Relaxed structures from a DFT study of these cases:
- the reaction N-H* + Ru(tmm)(CO)3 → N-Ru(CO)3(tmm·H)* (Ru(tmm)(CO)3 = tricarbonyl(trimethylenemethane)ruthenium) at a full inhibitor layer of acetic acid (bound by AcOH + NH2* → C2H3O2* + NH3; 4.3 per nm²), less one molecule per cell, on amorphous Si3N4 with 4.3 NH2 and 4.3 NH per nm²
- tricarbonyl(trimethylenemethane)ruthenium adsorbed on a full inhibitor layer of acetic acid (bound by AcOH + NH2* → C2H3O2* + NH3; 4.3 per nm²), less one molecule per cell, on amorphous Si3N4 with 4.3 NH2 and 4.3 NH per nm²
- the reaction Ru(tmm)(CO)3 → Ru(tmm)(CO)2* + CO (Ru(tmm)(CO)3 = tricarbonyl(trimethylenemethane)ruthenium) at a full inhibitor layer of acetic acid (bound by AcOH + NH2* → C2H3O2* + NH3; 4.3 per nm²), less one molecule per cell, on amorphous Si3N4 with 4.3 NH2 and 4.3 NH per nm²
- the reaction [C2H3O2]* + Ru(tmm)(CO)3 → [C2H3O2]Ru(tmm)(CO)2* + CO (Ru(tmm)(CO)3 = tricarbonyl(trimethylenemethane)ruthenium) at a full inhibitor layer of acetic acid (bound by AcOH + NH2* → C2H3O2* + NH3; 4.3 per nm²), less one molecule per cell, on amorphous Si3N4 with 4.3 NH2 and 4.3 NH per nm²
- the reaction Ru(tmm)(CO)3 → Ru(tmm)(CO)2* + CO (Ru(tmm)(CO)3 = tricarbonyl(trimethylenemethane)ruthenium) at a full inhibitor layer of acetic acid (bound by AcOH + NH2* → C2H3O2* + NH3; 4.3 per nm²) on amorphous Si3N4 with 4.3 NH2 and 4.3 NH per nm²
- the reaction [C2H3O2]* + Ru(tmm)(CO)3 → [C2H3O2]Ru(tmm)(CO)2* + CO (Ru(tmm)(CO)3 = tricarbonyl(trimethylenemethane)ruthenium) at a full inhibitor layer of acetic acid (bound by AcOH + NH2* → C2H3O2* + NH3; 4.3 per nm²) on amorphous Si3N4 with 4.3 NH2 and 4.3 NH per nm²
- tricarbonyl(trimethylenemethane)ruthenium adsorbed on a full inhibitor layer of acetic acid (bound by AcOH + NH2* → C2H3O2* + NH3; 4.3 per nm²) on amorphous Si3N4 with 4.3 NH2 and 4.3 NH per nm²
- the reaction N-H* + Ru(tmm)(CO)3 → N-Ru(CO)3(tmm·H)* (Ru(tmm)(CO)3 = tricarbonyl(trimethylenemethane)ruthenium) at a full inhibitor layer of acetic acid (bound by AcOH + NH2* → C2H3O2* + NH3; 4.3 per nm²) on amorphous Si3N4 with 4.3 NH2 and 4.3 NH per nm²

They can include metastable forms and reference structures, such as a clean host or a free molecule. Learned potentials proposed many of the starting structures, and made any amorphous part.

A slab (C17H39N41O13RuSi31), relaxed in r2SCAN+rVV10 with the first 39 atoms held:
142
Lattice="10.7284 0 0 0.5929 10.8538 0 0 0 27.5" pbc="T T F"
H 2.188 4.547 6
H 5.754 2.33 6.18
H 10.494 4.261 6.169
H 3.997 7.335 6.398
H 6.981 8.052 6.417
H 3.483 2.948 6.589
H 6.258 10.457 6.727
H 5.228 4.859 6.786
Si 1.007 4.577 6.898
H 1.956 8.568 7.009
H 10.335 1.802 7.178
N 3.734 6.919 7.282
Si 5.192 1.868 7.478
N 3.711 2.662 7.536
N 8.811 6.255 7.483
H 2.967 10.382 7.474
N 5.474 0.144 7.553
H 8.732 0.884 7.605
H 11.187 8.916 7.608
N 0.959 6.191 7.706
Si 7.428 7.49 7.714
N 8.138 0.096 7.828
Si 4.791 5.75 7.882
Si 2.231 7.385 7.867
N 10.335 8.554 8.019
N 1.193 3.546 8.275
Si 10.277 6.88 8.401
N 3.258 10.443 8.433
Si 10.619 2.415 8.501
N 6.178 6.616 8.522
Si 6.697 0.455 8.707
N 6.376 2.136 8.839
Si 2.889 3.427 8.774
Si 9.291 9.658 8.783
Si 8.696 4.95 8.914
N 7.897 8.588 8.904
N 9.094 3.269 8.985
N 3.942 4.813 9.137
N 2.371 7.853 9.543
Si 2.25 0.79 9.612
N 0.527 1.143 9.591
Si 3.469 9.264 9.643
Si 7.49 3.042 9.84
N 9.809 5.956 9.798
N 7.268 4.749 9.878
N 3.099 2.244 9.957
N 4.962 8.633 10.022
Si 6.614 8.922 10.012
Si 6.41 6.206 10.213
N 7.103 10.525 10.338
N 9.65 10.486 10.322
Si 3.934 5.096 10.825
N 3.388 10.563 10.812
Si 10.525 0.228 10.924
Si 1.954 7.092 11.122
N 7.031 7.607 11.073
N 2.293 5.35 11.237
N 5.006 6.297 11.244
N 7.772 2.511 11.485
Si 10.031 5.752 11.469
Si 8.421 10.269 11.503
Si 3.678 2.439 11.562
N 4.675 3.779 11.592
Si 4.69 7.952 11.663
N 0.953 9.652 11.661
N 11.107 7.042 11.812
N 10.514 4.12 11.892
N 4.731 1.245 12.158
N 3.017 8.011 12.174
N 10.454 1.349 12.308
Si 9.416 2.754 12.286
Si 1.476 4.229 12.287
Si 4.33 10.707 12.272
N 2.198 2.675 12.447
N 8.962 8.815 12.399
Si 6.419 1.7 12.483
H 4.897 4.08 12.54
N 8.667 5.972 12.482
Si 7.922 7.47 12.482
Si 10.647 8.56 12.534
N 5.181 9.282 12.672
N 7.269 0.278 12.834
Si 2.086 9.35 12.962
Si 1.284 1.415 13.173
H 6.019 9.409 13.218
N 2.3 0.007 13.313
H 8.577 5.373 13.293
H 7.768 0.249 13.716
O 6.915 7.564 13.807
O 6.281 2.663 13.857
O 9.051 3.14 13.881
O 1.628 4.844 13.856
O 3.861 5.162 13.916
N 0.819 8.815 14.009
C 2.778 5.142 14.459
O 0.876 1.857 14.768
C 5.768 2.125 15.002
C 8.904 2.455 15.022
O 10.176 5.605 14.979
C 6.722 6.907 14.954
O 5.427 0.973 15.086
O 8.717 1.261 15.081
H 4.668 7.289 15.075
O 2.959 2.517 15.28
O 7.424 5.994 15.322
C 10.372 6.665 15.335
C 8.988 9.222 15.437
O 7.934 9.656 15.451
H 2.801 10.559 15.483
C 1.837 2.249 15.628
C 5.551 7.453 15.697
H 5.955 4.114 15.822
H 5.669 8.529 15.826
H 3.336 8.916 15.791
C 2.602 5.54 15.887
H 2.505 6.626 15.892
Ru 10.629 8.433 15.996
C 5.723 3.1 16.137
H 8.31 4.168 16.15
H 10.68 0.331 16.243
C 8.988 3.322 16.236
H 9.992 3.734 16.302
H 1.698 5.129 16.327
C 2.919 9.809 16.254
H 3.485 5.256 16.457
H 4.73 3.044 16.573
H 5.439 6.952 16.656
H 6.44 2.773 16.89
C 11.255 10.355 16.931
C 1.662 9.509 17.002
H 3.662 10.171 16.973
C 1.435 2.304 17.077
H 8.768 2.727 17.12
H 0.373 2.191 17.25
H 1.797 3.238 17.504
C 9.654 7.993 17.524
H 1.962 1.495 17.588
H 2.428 7.61 17.613
C 1.579 8.28 17.67
H 10.601 10.47 17.788
O 9.012 7.684 18.423
H 0.979 8.17 18.563

A slab (C17H39N41O13RuSi31), relaxed in r2SCAN+rVV10 with the first 39 atoms held:
142
Lattice="10.7284 0 0 0.5929 10.8538 0 0 0 27.5" pbc="T T F"
H 2.188 4.547 6
H 5.754 2.33 6.18
H 10.494 4.261 6.169
H 3.997 7.335 6.398
H 6.981 8.052 6.417
H 3.483 2.948 6.589
H 6.258 10.457 6.727
H 5.228 4.859 6.786
Si 1.007 4.577 6.898
H 1.956 8.568 7.009
H 10.335 1.802 7.178
N 3.734 6.919 7.282
Si 5.192 1.868 7.478
N 3.711 2.662 7.536
N 8.811 6.255 7.483
H 2.967 10.382 7.474
N 5.474 0.144 7.553
H 8.732 0.884 7.605
H 11.187 8.916 7.608
N 0.959 6.191 7.706
Si 7.428 7.49 7.714
N 8.138 0.096 7.828
Si 4.791 5.75 7.882
Si 2.231 7.385 7.867
N 10.335 8.554 8.019
N 1.193 3.546 8.275
Si 10.277 6.88 8.401
N 3.258 10.443 8.433
Si 10.619 2.415 8.501
N 6.178 6.616 8.522
Si 6.697 0.455 8.707
N 6.376 2.136 8.839
Si 2.889 3.427 8.774
Si 9.291 9.658 8.783
Si 8.696 4.95 8.914
N 7.897 8.588 8.904
N 9.094 3.269 8.985
N 3.942 4.813 9.137
N 2.371 7.853 9.543
Si 2.249 0.79 9.612
N 0.526 1.143 9.59
Si 3.469 9.264 9.643
Si 7.49 3.042 9.839
N 9.808 5.957 9.798
N 7.268 4.749 9.878
N 3.098 2.244 9.957
N 4.962 8.633 10.022
Si 6.615 8.922 10.013
Si 6.41 6.206 10.213
N 7.102 10.525 10.339
N 9.649 10.484 10.323
Si 3.934 5.097 10.825
N 3.387 10.563 10.812
Si 10.524 0.228 10.924
Si 1.954 7.093 11.122
N 7.032 7.606 11.073
N 2.293 5.35 11.237
N 5.006 6.298 11.244
N 7.774 2.509 11.482
Si 10.031 5.753 11.469
Si 8.42 10.27 11.504
Si 3.677 2.439 11.562
N 4.675 3.778 11.589
Si 4.69 7.953 11.664
N 0.952 9.652 11.663
N 11.107 7.043 11.811
N 10.515 4.12 11.89
N 4.729 1.246 12.162
N 3.017 8.012 12.174
N 10.453 1.35 12.307
Si 9.416 2.755 12.284
Si 1.476 4.229 12.286
Si 4.327 10.708 12.272
N 2.197 2.675 12.447
N 8.96 8.816 12.403
Si 6.418 1.703 12.481
H 4.899 4.078 12.537
N 8.67 5.974 12.487
Si 7.921 7.469 12.485
Si 10.646 8.56 12.536
N 5.179 9.284 12.674
N 7.265 0.28 12.836
Si 2.085 9.35 12.964
Si 1.282 1.416 13.173
H 6.028 9.418 13.202
N 2.298 0.008 13.314
H 8.588 5.374 13.298
H 7.765 0.252 13.716
O 6.284 2.683 13.842
O 6.899 7.554 13.798
O 9.05 3.144 13.878
O 1.629 4.847 13.853
O 3.864 5.153 13.917
N 0.819 8.813 14.011
C 2.779 5.147 14.456
O 0.87 1.859 14.766
C 5.782 2.168 15.002
C 8.897 2.456 15.017
O 10.191 5.599 15
C 6.731 6.948 14.975
O 5.455 1.014 15.114
O 8.724 1.26 15.073
H 4.665 7.284 15.075
O 2.954 2.51 15.28
C 10.373 6.665 15.346
O 7.469 6.084 15.388
C 8.983 9.223 15.433
O 7.927 9.654 15.443
H 2.795 10.571 15.492
C 1.83 2.25 15.628
C 5.541 7.485 15.694
H 6.039 4.161 15.796
H 2.432 6.649 15.849
H 5.635 8.568 15.79
H 3.322 8.922 15.783
C 2.595 5.571 15.874
Ru 10.624 8.438 15.998
C 5.716 3.173 16.109
H 8.294 4.177 16.133
H 10.675 0.338 16.25
C 8.958 3.323 16.233
H 9.964 3.725 16.322
H 1.717 5.123 16.332
C 2.911 9.814 16.256
H 3.495 5.356 16.446
H 4.684 3.197 16.452
H 5.439 7.015 16.669
H 6.334 2.815 16.933
C 11.249 10.361 16.936
C 1.655 9.514 17.004
H 3.659 10.165 16.976
C 1.425 2.312 17.075
H 8.713 2.73 17.111
H 0.36 2.219 17.245
H 1.806 3.238 17.504
C 9.648 8.008 17.528
H 1.933 1.492 17.586
H 2.421 7.613 17.608
C 1.573 8.282 17.669
H 10.595 10.473 17.793
O 9.006 7.708 18.43
H 0.975 8.17 18.564

A slab (C10H33N41O10Si31), relaxed in r2SCAN+rVV10 with the first 39 atoms held:
125
Lattice="10.7284 0 0 0.5929 10.8538 0 0 0 25" pbc="T T F"
H 2.188 4.547 6
H 5.754 2.33 6.18
H 10.494 4.261 6.169
H 3.997 7.335 6.398
H 6.981 8.052 6.418
H 3.483 2.948 6.589
H 6.258 10.457 6.727
H 5.228 4.859 6.786
Si 1.007 4.577 6.898
H 1.956 8.568 7.009
H 10.335 1.802 7.179
N 3.734 6.919 7.282
Si 5.192 1.868 7.478
N 3.711 2.662 7.536
N 8.811 6.255 7.483
H 2.967 10.382 7.474
N 5.474 0.144 7.553
H 8.732 0.884 7.606
H 11.187 8.916 7.608
N 0.959 6.191 7.706
Si 7.428 7.49 7.714
N 8.138 0.096 7.828
Si 4.791 5.75 7.882
Si 2.231 7.385 7.867
N 10.335 8.554 8.019
N 1.193 3.546 8.275
Si 10.277 6.88 8.401
N 3.258 10.443 8.433
Si 10.619 2.415 8.501
N 6.178 6.616 8.522
Si 6.697 0.455 8.707
N 6.376 2.136 8.839
Si 2.889 3.427 8.774
Si 9.291 9.658 8.783
Si 8.696 4.95 8.914
N 7.897 8.588 8.904
N 9.094 3.269 8.985
N 3.942 4.813 9.137
N 2.371 7.853 9.543
Si 2.259 0.793 9.617
N 0.536 1.144 9.576
Si 3.484 9.259 9.635
Si 7.493 3.038 9.838
N 9.798 5.96 9.79
N 7.269 4.744 9.878
N 3.08 2.263 9.988
N 4.978 8.629 10.017
Si 6.634 8.918 10.033
Si 6.418 6.199 10.213
N 7.104 10.529 10.344
N 9.641 10.511 10.317
Si 3.932 5.092 10.829
N 3.418 10.558 10.807
Si 10.515 0.263 10.905
Si 1.969 7.068 11.104
N 7.046 7.587 11.083
N 5.01 6.29 11.238
N 2.302 5.337 11.275
N 7.775 2.505 11.477
Si 10.033 5.748 11.452
Si 8.419 10.297 11.516
Si 3.667 2.456 11.599
N 4.659 3.799 11.635
Si 4.706 7.941 11.641
N 0.963 9.687 11.623
N 0.385 7.05 11.749
N 10.516 4.108 11.831
N 4.75 1.263 12.147
N 3.035 7.996 12.141
N 10.466 1.36 12.292
Si 9.422 2.766 12.279
Si 1.448 4.235 12.335
Si 4.382 10.712 12.253
Si 10.651 8.563 12.437
N 8.975 8.835 12.365
Si 6.44 1.716 12.492
N 2.221 2.698 12.549
N 8.705 5.99 12.506
Si 7.942 7.489 12.502
H 4.888 4.107 12.577
N 5.252 9.284 12.602
Si 2.145 9.364 12.847
N 7.288 0.3 12.866
Si 1.285 1.393 13.201
N 2.938 10.845 13.304
H 8.766 5.482 13.382
H 5.78 9.236 13.459
H 7.776 0.245 13.756
O 6.276 2.719 13.833
O 9.068 3.18 13.853
O 1.34 4.953 13.864
O 6.946 7.556 13.852
N 0.875 8.793 13.88
O 3.55 5.155 14.213
C 2.405 5.331 14.579
H 0.964 8.098 14.605
O 0.85 1.797 14.738
C 5.634 2.279 14.949
C 8.955 2.558 15.048
O 5.2 1.157 15.058
C 7.169 7.063 15.087
O 8.622 1.405 15.174
O 8.211 6.545 15.409
H 5.118 6.734 15.503
H 5.767 4.312 15.64
H 2.764 0.088 15.916
C 1.618 1.838 15.865
C 2.047 6.002 15.871
C 5.555 3.318 16.021
H 0.978 6.183 15.956
H 2.607 6.934 15.957
C 5.971 7.238 15.965
H 5.726 8.301 16.037
H 10.301 3.831 16.064
H 8.636 4.37 16.122
C 9.271 3.484 16.174
O 1.973 2.894 16.32
H 1.662 10.679 16.328
C 1.913 0.502 16.463
H 4.563 3.283 16.471
H 2.359 5.346 16.685
H 6.286 3.056 16.79
H 6.164 6.833 16.954
H 9.147 2.971 17.123
H 2.179 0.617 17.51

A slab (C17H39N41O13RuSi31), relaxed in r2SCAN+rVV10 with the first 39 atoms held:
142
Lattice="10.7284 0 0 0.5929 10.8538 0 0 0 27.5" pbc="T T F"
H 2.188 4.547 6
H 5.754 2.33 6.18
H 10.494 4.261 6.169
H 3.997 7.335 6.398
H 6.981 8.052 6.417
H 3.483 2.948 6.589
H 6.258 10.457 6.727
H 5.228 4.859 6.786
Si 1.007 4.577 6.898
H 1.956 8.568 7.009
H 10.335 1.802 7.178
N 3.734 6.919 7.282
Si 5.192 1.868 7.478
N 3.711 2.662 7.536
N 8.811 6.255 7.483
H 2.967 10.382 7.474
N 5.474 0.144 7.553
H 8.732 0.884 7.605
H 11.187 8.916 7.608
N 0.959 6.191 7.706
Si 7.428 7.49 7.714
N 8.138 0.096 7.828
Si 4.791 5.75 7.882
Si 2.231 7.385 7.867
N 10.335 8.554 8.019
N 1.193 3.546 8.275
Si 10.277 6.88 8.401
N 3.258 10.443 8.433
Si 10.619 2.415 8.501
N 6.178 6.616 8.522
Si 6.697 0.455 8.707
N 6.376 2.136 8.839
Si 2.889 3.427 8.774
Si 9.291 9.658 8.783
Si 8.696 4.95 8.914
N 7.897 8.588 8.904
N 9.094 3.269 8.985
N 3.942 4.813 9.137
N 2.371 7.853 9.543
Si 2.253 0.792 9.615
N 0.53 1.143 9.578
Si 3.477 9.261 9.641
Si 7.491 3.037 9.838
N 9.797 5.965 9.789
N 7.272 4.747 9.888
N 3.08 2.259 9.983
N 4.974 8.633 10.009
Si 6.623 8.923 10.013
Si 6.407 6.201 10.212
N 7.101 10.527 10.344
N 9.643 10.503 10.318
Si 3.931 5.088 10.831
N 3.395 10.561 10.812
Si 10.516 0.255 10.911
Si 1.983 7.08 11.112
N 7.011 7.607 11.093
N 5.004 6.291 11.236
N 2.305 5.344 11.28
Si 10.054 5.749 11.447
N 7.772 2.485 11.471
Si 8.421 10.287 11.508
Si 3.661 2.449 11.597
N 4.66 3.789 11.629
N 0.951 9.68 11.64
Si 4.737 7.952 11.654
N 10.522 4.105 11.807
N 0.394 7.054 11.75
N 3.052 8.019 12.145
N 4.735 1.25 12.159
N 10.452 1.36 12.292
Si 9.423 2.768 12.26
Si 1.45 4.233 12.332
Si 4.342 10.71 12.273
N 8.963 8.82 12.367
Si 6.426 1.706 12.491
N 2.211 2.691 12.536
N 8.736 6.005 12.513
Si 7.935 7.475 12.495
Si 10.644 8.554 12.457
H 4.877 4.097 12.575
N 5.204 9.286 12.682
N 7.255 0.268 12.866
Si 2.131 9.361 12.871
H 6.126 9.504 13.039
Si 1.267 1.401 13.208
H 8.6 5.326 13.251
N 2.911 10.85 13.317
H 7.744 0.206 13.755
O 6.281 2.723 13.82
O 9.059 3.253 13.813
O 6.849 7.387 13.765
O 1.345 4.936 13.865
N 0.861 8.792 13.895
O 3.565 5.043 14.176
C 2.438 5.249 14.58
O 0.823 1.819 14.732
H 0.923 8.17 14.687
C 5.682 2.283 14.964
C 8.933 2.653 15.019
O 5.283 1.151 15.092
C 6.908 7.653 15.065
O 8.63 1.495 15.153
H 5.078 6.593 15.291
O 7.947 8.057 15.567
H 5.007 8.323 15.608
H 5.887 4.312 15.651
C 5.613 7.422 15.756
C 1.579 1.815 15.877
C 2.134 5.903 15.888
H 2.532 6.92 15.877
C 5.607 3.332 16.025
H 8.652 4.535 15.994
H 2.706 0.062 16.053
C 9.215 3.61 16.131
H 10.276 3.869 16.094
H 1.069 5.933 16.096
H 1.562 10.644 16.225
O 1.987 2.852 16.328
H 4.59 3.355 16.418
C 1.782 0.466 16.479
H 2.646 5.358 16.68
H 7.118 0.204 16.797
H 6.27 3.036 16.842
H 5.766 7.278 16.822
H 8.975 3.165 17.093
O 0.732 8.396 17.33
C 10.307 8.378 17.409
H 1.912 0.556 17.554
H 5.859 9.685 17.627
C 8.31 10.715 17.632
Ru 8.458 8.464 17.699
H 8.663 0.366 17.781
C 8.233 6.691 18.286
C 6.5 9.324 18.426
O 8.098 5.63 18.721
C 7.673 10.075 18.731
C 4.204 1.354 19.13
O 5.08 2.061 19.153
H 6.015 8.763 19.215
C 8.577 9.406 19.635
H 9.53 9.874 19.85
H 8.156 8.823 20.445

A slab (C16H39N41O12RuSi31), relaxed in r2SCAN+rVV10 with the first 39 atoms held:
140
Lattice="10.7284 0 0 0.5929 10.8538 0 0 0 27.5" pbc="T T F"
H 2.188 4.547 6
H 5.754 2.33 6.18
H 10.494 4.261 6.169
H 3.997 7.335 6.398
H 6.981 8.052 6.417
H 3.483 2.948 6.589
H 6.258 10.457 6.727
H 5.228 4.859 6.786
Si 1.007 4.577 6.898
H 1.956 8.568 7.009
H 10.335 1.802 7.178
N 3.734 6.919 7.282
Si 5.192 1.868 7.478
N 3.711 2.662 7.536
N 8.811 6.255 7.483
H 2.967 10.382 7.474
N 5.474 0.144 7.553
H 8.732 0.884 7.605
H 11.187 8.916 7.608
N 0.959 6.191 7.706
Si 7.428 7.49 7.714
N 8.138 0.096 7.828
Si 4.791 5.75 7.882
Si 2.231 7.385 7.867
N 10.335 8.554 8.019
N 1.193 3.546 8.275
Si 10.277 6.88 8.401
N 3.258 10.443 8.433
Si 10.619 2.415 8.501
N 6.178 6.616 8.522
Si 6.697 0.455 8.707
N 6.376 2.136 8.839
Si 2.889 3.427 8.774
Si 9.291 9.658 8.783
Si 8.696 4.95 8.914
N 7.897 8.588 8.904
N 9.094 3.269 8.985
N 3.942 4.813 9.137
N 2.371 7.853 9.543
Si 2.253 0.792 9.616
N 0.53 1.143 9.578
Si 3.478 9.261 9.64
Si 7.49 3.037 9.838
N 9.797 5.964 9.789
N 7.271 4.747 9.887
N 3.079 2.26 9.984
N 4.974 8.633 10.009
Si 6.623 8.923 10.014
Si 6.407 6.201 10.212
N 7.101 10.527 10.343
N 9.643 10.505 10.317
Si 3.932 5.088 10.83
N 3.397 10.561 10.812
Si 10.516 0.256 10.911
Si 1.983 7.08 11.112
N 7.011 7.607 11.093
N 5.004 6.29 11.236
N 2.305 5.344 11.279
Si 10.054 5.749 11.448
N 7.77 2.488 11.474
Si 8.421 10.287 11.506
Si 3.661 2.45 11.597
N 4.66 3.789 11.631
N 0.952 9.68 11.637
N 0.394 7.054 11.749
Si 4.736 7.952 11.654
N 10.523 4.106 11.81
N 3.052 8.018 12.145
N 4.736 1.25 12.156
N 10.452 1.36 12.293
Si 9.423 2.769 12.261
Si 1.451 4.235 12.334
Si 4.344 10.71 12.272
N 8.963 8.821 12.364
Si 6.426 1.705 12.492
N 2.212 2.692 12.539
N 8.736 6.005 12.512
Si 7.937 7.475 12.494
Si 10.645 8.555 12.454
H 4.872 4.098 12.578
N 5.204 9.285 12.682
N 7.258 0.269 12.864
Si 2.132 9.362 12.87
H 6.122 9.499 13.05
Si 1.267 1.401 13.209
H 8.604 5.328 13.253
N 2.911 10.851 13.316
H 7.747 0.206 13.753
O 6.274 2.709 13.833
O 9.055 3.254 13.813
O 6.853 7.391 13.768
O 1.352 4.947 13.863
N 0.86 8.796 13.893
O 3.573 5.032 14.177
C 2.447 5.257 14.575
O 0.823 1.817 14.735
H 0.918 8.178 14.688
C 5.675 2.24 14.965
C 8.924 2.652 15.018
O 5.284 1.102 15.066
O 8.633 1.491 15.149
C 6.935 7.633 15.071
H 5.107 6.569 15.306
O 7.981 8.029 15.565
H 5.884 4.248 15.716
H 5.044 8.291 15.669
H 2.515 6.969 15.816
C 5.652 7.386 15.78
C 1.592 1.881 15.868
C 2.151 5.941 15.869
H 2.756 0.142 15.953
H 8.597 4.524 15.994
C 5.581 3.26 16.052
C 9.182 3.613 16.132
H 10.237 3.898 16.099
H 1.09 5.944 16.099
O 1.934 2.95 16.3
H 4.552 3.287 16.414
H 1.657 10.721 16.363
C 1.896 0.559 16.486
H 2.698 5.439 16.666
H 7.119 0.17 16.785
H 5.826 7.216 16.84
H 6.214 2.931 16.88
H 8.949 3.162 17.092
O 0.787 8.459 17.309
C 10.362 8.406 17.387
H 2.157 0.692 17.533
C 8.327 10.694 17.615
H 8.673 0.362 17.749
Ru 8.515 8.45 17.69
H 5.892 9.627 17.651
C 8.333 6.678 18.298
C 6.552 9.279 18.439
O 8.224 5.621 18.748
C 7.714 10.052 18.726
H 6.09 8.71 19.237
C 8.642 9.402 19.62
H 9.589 9.887 19.821
H 8.241 8.816 20.439

A slab (C15H38N42O11RuSi31), relaxed in r2SCAN+rVV10 with the first 39 atoms held:
138
Lattice="10.7284 0 0 0.5929 10.8538 0 0 0 27.5" pbc="T T F"
H 2.188 4.547 6
H 5.754 2.33 6.18
H 10.494 4.261 6.169
H 3.997 7.335 6.398
H 6.981 8.052 6.417
H 3.483 2.948 6.589
H 6.258 10.457 6.727
H 5.228 4.859 6.786
Si 1.007 4.577 6.898
H 1.956 8.568 7.009
H 10.335 1.802 7.178
N 3.734 6.919 7.282
Si 5.192 1.868 7.478
N 3.711 2.662 7.536
N 8.811 6.255 7.483
H 2.967 10.382 7.474
N 5.474 0.144 7.553
H 8.732 0.884 7.605
H 11.187 8.916 7.608
N 0.959 6.191 7.706
Si 7.428 7.49 7.714
N 8.138 0.096 7.828
Si 4.791 5.75 7.882
Si 2.231 7.385 7.867
N 10.335 8.554 8.019
N 1.193 3.546 8.275
Si 10.277 6.88 8.401
N 3.258 10.443 8.433
Si 10.619 2.415 8.501
N 6.178 6.616 8.522
Si 6.697 0.455 8.707
N 6.376 2.136 8.839
Si 2.889 3.427 8.774
Si 9.291 9.658 8.783
Si 8.696 4.95 8.914
N 7.897 8.588 8.904
N 9.094 3.269 8.985
N 3.942 4.813 9.137
N 2.371 7.853 9.543
Si 2.26 0.797 9.615
N 0.541 1.143 9.564
Si 3.477 9.262 9.636
Si 7.489 3.033 9.841
N 9.8 5.961 9.785
N 7.273 4.743 9.89
N 3.082 2.267 9.997
N 4.974 8.64 10.018
Si 6.631 8.919 10.029
Si 6.421 6.201 10.214
N 7.106 10.529 10.335
N 9.649 10.522 10.307
Si 3.939 5.088 10.831
N 3.405 10.56 10.813
Si 10.519 0.277 10.902
Si 1.971 7.072 11.104
N 7.031 7.593 11.086
N 5.01 6.292 11.237
N 2.313 5.344 11.282
N 7.744 2.468 11.474
Si 10.04 5.75 11.45
Si 8.434 10.306 11.494
Si 3.667 2.458 11.613
N 4.665 3.797 11.649
Si 4.706 7.945 11.634
N 0.951 9.696 11.629
N 0.387 7.059 11.734
N 10.534 4.106 11.796
N 3.035 8.003 12.143
N 4.734 1.254 12.18
N 10.47 1.377 12.268
Si 9.401 2.792 12.319
Si 1.444 4.237 12.314
Si 4.357 10.709 12.264
Si 10.639 8.562 12.43
N 8.96 8.838 12.35
Si 6.437 1.69 12.487
N 8.738 6.021 12.518
Si 7.935 7.486 12.505
N 2.226 2.705 12.566
H 4.907 4.116 12.587
N 5.251 9.288 12.609
N 7.379 0.34 12.869
Si 2.129 9.364 12.852
Si 1.261 1.402 13.185
H 8.563 5.306 13.224
N 2.915 10.85 13.321
H 5.709 9.21 13.505
H 7.814 10.634 13.694
O 6.245 2.624 13.889
N 8.953 3.305 13.868
O 1.323 4.929 13.866
O 7.022 7.656 13.905
N 0.864 8.775 13.878
H 8.017 3.235 14.225
O 3.523 5.2 14.243
H 9.65 3.406 14.592
C 2.369 5.33 14.598
O 6.758 5.527 14.592
H 0.974 8.051 14.573
O 0.704 1.844 14.687
C 6.548 6.702 14.743
C 5.893 2.025 15.049
O 5.589 0.853 15.111
H 3.246 2.698 15.136
H 4.973 7.952 15.46
H 8.028 0.254 15.566
H 3.012 1.073 15.748
C 1.283 2.318 15.811
O 9.308 7.416 15.758
C 2.755 2.118 15.923
C 1.97 5.925 15.917
C 5.755 7.304 15.861
H 9.524 1.228 15.998
H 5.369 3.855 15.99
H 0.9 6.106 15.976
H 2.537 6.842 16.086
C 5.955 2.962 16.209
C 8.728 0.574 16.324
H 6.986 3.3 16.337
H 5.314 6.519 16.467
H 6.412 7.928 16.471
C 9.569 8.294 16.451
O 0.592 2.864 16.637
H 2.239 5.221 16.709
O 2.231 9.873 16.804
H 3.101 2.445 16.899
H 5.618 2.458 17.109
C 1.128 9.816 17.11
H 7.194 10.176 17.307
Ru 10.016 9.732 17.616
C 8.286 0.623 17.682
C 7.933 10.466 18.044
H 10.117 1.55 18.374
C 9.311 0.879 18.644
H 7.641 10.373 19.083
C 10.254 8.67 19.191
H 9.065 0.809 19.696
O 10.386 8.058 20.149
